Relaxed surfaces of ErHgSn (P63/mmc)

Miller indices refer to the conventional cell with roughly a = 4.6 Å, c = 16.5 Å. A slab's termination, or an adsorbate's site, needn't be the most stable one. Unless it was free, the lattice is the bulk crystal's, which may come from another functional.

A (10-14) slab (16 Er, 16 Hg and 16 Sn atoms), relaxed in r2SCAN with the first 24 atoms held:
48
Lattice="4.6119 0 0 0 22.9565 0 0 0 25.6554" pbc="T T F"
Hg 0 0.313 10.508
Sn 2.306 6.211 10.662
Sn 0 12.473 11.169
Hg 2.306 18.371 11.323
Er 2.306 3.139 11.394
Er 0 8.879 11.394
Er 2.306 14.618 11.394
Er 0 20.357 11.394
Hg 2.306 10.864 11.464
Sn 0 16.762 11.618
Sn 2.306 0.068 12.125
Hg 0 5.966 12.279
Hg 2.306 20.49 13.376
Sn 0 3.431 13.53
Sn 2.306 9.693 14.037
Hg 0 15.591 14.191
Er 0 0.36 14.262
Er 2.306 6.099 14.262
Hg 0 8.085 14.332
Er 0 11.838 14.262
Er 2.306 17.577 14.262
Sn 2.306 13.983 14.486
Sn 0 20.245 14.993
Hg 2.306 3.187 15.147
Sn 0 9.245 7.732
Hg 2.306 4.286 7.862
Hg 0 21.281 8.151
Sn 2.306 15.21 8.286
Hg 0 13.6 8.381
Er 0 6.142 8.536
Er 2.306 0.294 8.615
Er 2.306 11.603 8.573
Er 0 17.338 8.64
Sn 2.306 19.571 8.66
Sn 0 2.777 9.046
Hg 2.306 8.677 9.311
Hg 0 17.779 16.345
Sn 2.306 0.722 16.609
Er 0 3.205 17.04
Sn 0 6.885 16.996
Er 2.306 9.117 17.016
Er 0 14.853 17.083
Er 2.306 20.314 17.119
Hg 2.306 12.855 17.274
Sn 0 11.246 17.37
Hg 2.306 5.175 17.504
Hg 0 22.169 17.793
Sn 2.306 17.211 17.923

A (10-13) slab (16 Er, 16 Hg and 16 Sn atoms), relaxed in r2SCAN with the first 19 atoms held:
48
Lattice="4.6119 0 0 2.306 20.3797 0 0 0 27.8743" pbc="T T F"
Sn 4.612 17.838 11.599
Er 2.306 15.683 11.678
Sn 4.612 13.528 11.758
Sn 2.306 7.257 12.137
Hg 2.306 11.977 12.277
Er 4.612 10.001 12.486
Hg 4.612 1.396 12.815
Er 2.306 4.319 13.294
Hg 4.612 7.242 13.773
Er 2.306 19.017 14.102
Hg 4.612 17.041 14.311
Sn 2.306 1.382 14.45
Sn 2.306 15.49 14.83
Er 4.612 13.335 14.909
Sn 2.306 11.18 14.989
Sn 4.612 4.908 15.368
Hg 4.612 9.629 15.507
Er 2.306 7.653 15.717
Hg 4.612 19.427 16.046
Sn 2.308 5.824 7.534
Hg 2.309 1.659 7.858
Er 4.614 3.691 8.04
Sn 2.308 20.249 8.175
Sn 2.309 15.906 8.446
Er 4.614 18.032 8.584
Sn 4.613 10.179 8.775
Hg 4.614 14.459 9
Er 4.612 7.15 9.335
Er 2.309 12.396 9.345
Hg 2.307 5.026 10.232
Hg 2.306 9.535 10.42
Er 2.306 1.1 10.797
Hg 2.306 19.424 10.956
Sn 4.613 3.568 11.111
Er 4.61 1.942 16.601
Hg 2.312 4.987 16.975
Er 4.72 16.48 17.249
Sn 2.29 19.065 17.638
Er 2.388 11.059 18.014
Sn 4.71 13.164 18.022
Sn 4.657 8.848 18.314
Hg 2.401 14.815 18.292
Sn 2.304 2.812 18.808
Er 4.629 5.294 18.833
Hg 2.34 7.261 19.101
Er 4.598 20.183 19.305
Hg 3.714 17.187 19.98
Hg 4.604 1.432 20.288

A (11-20) slab (20 Er, 20 Hg and 20 Sn atoms), relaxed in r2SCAN with the first 12 atoms held:
60
Lattice="7.9881 0 0 0 16.4852 0 0 0 24.5039" pbc="T T F"
Er 0 0 12.252
Sn 5.325 1.696 12.252
Hg 2.663 2.646 12.252
Er 0 4.121 12.252
Hg 2.663 5.596 12.252
Sn 5.325 6.546 12.252
Er 0 8.243 12.252
Sn 2.663 9.939 12.252
Hg 5.325 10.889 12.252
Er 0 12.364 12.252
Hg 5.325 13.839 12.252
Sn 2.663 14.789 12.252
Hg 2.381 1.989 7.054
Hg 2.381 6.254 7.054
Hg 5.607 10.231 7.054
Hg 5.607 14.497 7.054
Sn 5.356 1.74 7.456
Sn 5.356 6.502 7.456
Sn 2.632 9.983 7.456
Sn 2.632 14.745 7.456
Er 0.07 4.121 7.78
Er 7.918 12.364 7.78
Er 0 0 7.861
Er 0 8.243 7.861
Er 3.82 4.121 9.639
Er 4.168 12.364 9.639
Er 3.994 0 9.897
Sn 1.335 1.884 9.93
Hg 6.512 2.626 9.915
Hg 6.512 5.617 9.915
Sn 1.335 6.358 9.93
Er 3.994 8.243 9.897
Sn 6.653 10.127 9.93
Hg 1.476 10.868 9.915
Hg 1.476 13.859 9.915
Sn 6.653 14.601 9.93
Er 3.994 0 14.607
Sn 1.335 1.884 14.574
Hg 6.512 2.626 14.589
Hg 6.512 5.617 14.589
Sn 1.335 6.358 14.574
Er 3.994 8.243 14.607
Sn 6.653 10.127 14.574
Hg 1.476 10.868 14.589
Hg 1.476 13.859 14.589
Sn 6.653 14.601 14.574
Er 3.82 4.121 14.864
Er 4.168 12.364 14.864
Er 0 0 16.643
Er 0 8.243 16.643
Er 0.07 4.121 16.724
Er 7.918 12.364 16.724
Sn 5.356 1.74 17.048
Sn 5.356 6.502 17.048
Sn 2.632 9.983 17.048
Sn 2.632 14.745 17.048
Hg 2.381 1.989 17.45
Hg 2.381 6.254 17.45
Hg 5.607 10.231 17.45
Hg 5.607 14.497 17.45

A (10-12) slab (24 Er, 24 Hg and 24 Sn atoms), relaxed in r2SCAN with the first 26 atoms held:
72
Lattice="9.2239 0 0 0 18.3186 0 0 0 26.0629" pbc="T T F"
Hg 2.306 9.551 11.234
Hg 6.918 9.551 11.234
Sn 0 1.247 11.649
Sn 4.612 1.247 11.649
Er 0 7.643 11.789
Er 4.612 7.643 11.789
Er 2.306 16.802 11.789
Er 6.918 16.802 11.789
Sn 2.306 4.88 11.93
Sn 6.918 4.88 11.93
Hg 0 14.894 12.344
Hg 4.612 14.894 12.344
Sn 2.306 13.459 13.128
Sn 6.918 13.459 13.128
Hg 0 5.154 13.542
Hg 4.612 5.154 13.542
Er 2.306 2.193 13.586
Er 6.918 2.193 13.586
Er 0 11.352 13.586
Er 4.612 11.352 13.586
Hg 0 17.549 13.631
Hg 4.612 17.549 13.631
Sn 2.306 9.245 14.045
Sn 6.918 9.245 14.045
Hg 0 7.809 14.829
Hg 4.612 7.809 14.829
Hg 7.989 12.371 7.4
Sn 2.331 2.83 7.89
Sn 6.867 2.834 7.88
Er 9.215 0.643 8.237
Sn 9.208 6.874 8.168
Er 4.595 0.574 8.273
Sn 4.618 7.935 8.257
Er 1.886 9.315 8.401
Er 7.343 9.411 8.38
Hg 2.234 16.796 8.61
Hg 6.935 16.815 8.631
Sn 9.188 15.177 9.338
Sn 4.585 15.329 9.39
Er 9.215 4.083 9.675
Sn 4.592 10.773 9.748
Hg 2.362 6.729 9.811
Hg 6.849 6.751 9.807
Er 4.606 3.935 9.905
Hg 2.292 1.143 10.149
Hg 6.925 1.164 10.149
Er 2.378 13.176 10.099
Er 6.788 13.188 10.087
Sn 0.037 11.045 10.225
Sn 2.298 17.388 15.234
Er 0.196 14.791 15.35
Sn 6.906 17.474 15.285
Er 4.824 14.804 15.361
Sn 4.632 3.287 15.6
Sn 9.219 3.315 15.637
Er 2.287 5.887 15.561
Er 6.921 5.865 15.586
Er 0.076 0.516 16.72
Er 4.517 0.525 16.719
Sn 0.213 11.641 16.703
Sn 4.844 11.696 16.682
Hg 2.497 13.36 16.731
Hg 7.131 13.377 16.779
Er 7.133 9.55 17.048
Er 2.587 9.619 17.031
Hg 6.915 2.234 17.376
Hg 2.277 2.446 17.583
Sn 0.269 7.468 17.615
Sn 4.861 7.463 17.644
Hg 3.727 16.008 17.887
Hg 8.395 16.032 17.874
Hg 3.046 5.196 18.359
